Relaxed point defects in VOs (Pm-3m)

Each is one defect in a periodic cell, named by the atoms that it adds and removes. Nearby atoms may have rearranged, and its site needn't be the most stable one. Unless it was free, the lattice is the bulk crystal's, which may come from another functional.

One interstitial H atom (HOs4V4, net moment 2.2 μB), relaxed in r2SCAN with the lattice free:
9
Lattice="-2.9176 -3.2751 -2.9092 -2.9176 -3.2749 2.9094 -2.9174 3.2752 2.9092" pbc="T T T"
V -5.757 0.007 0.156
V -2.84 0.007 0.156
Os -7.216 -4.739 1.455
Os -4.299 -4.67 1.455
Os -4.299 -1.867 1.454
Os -7.216 -1.797 1.454
H -4.298 0.007 1.454
V -5.757 0.007 2.753
V -2.84 0.007 2.753
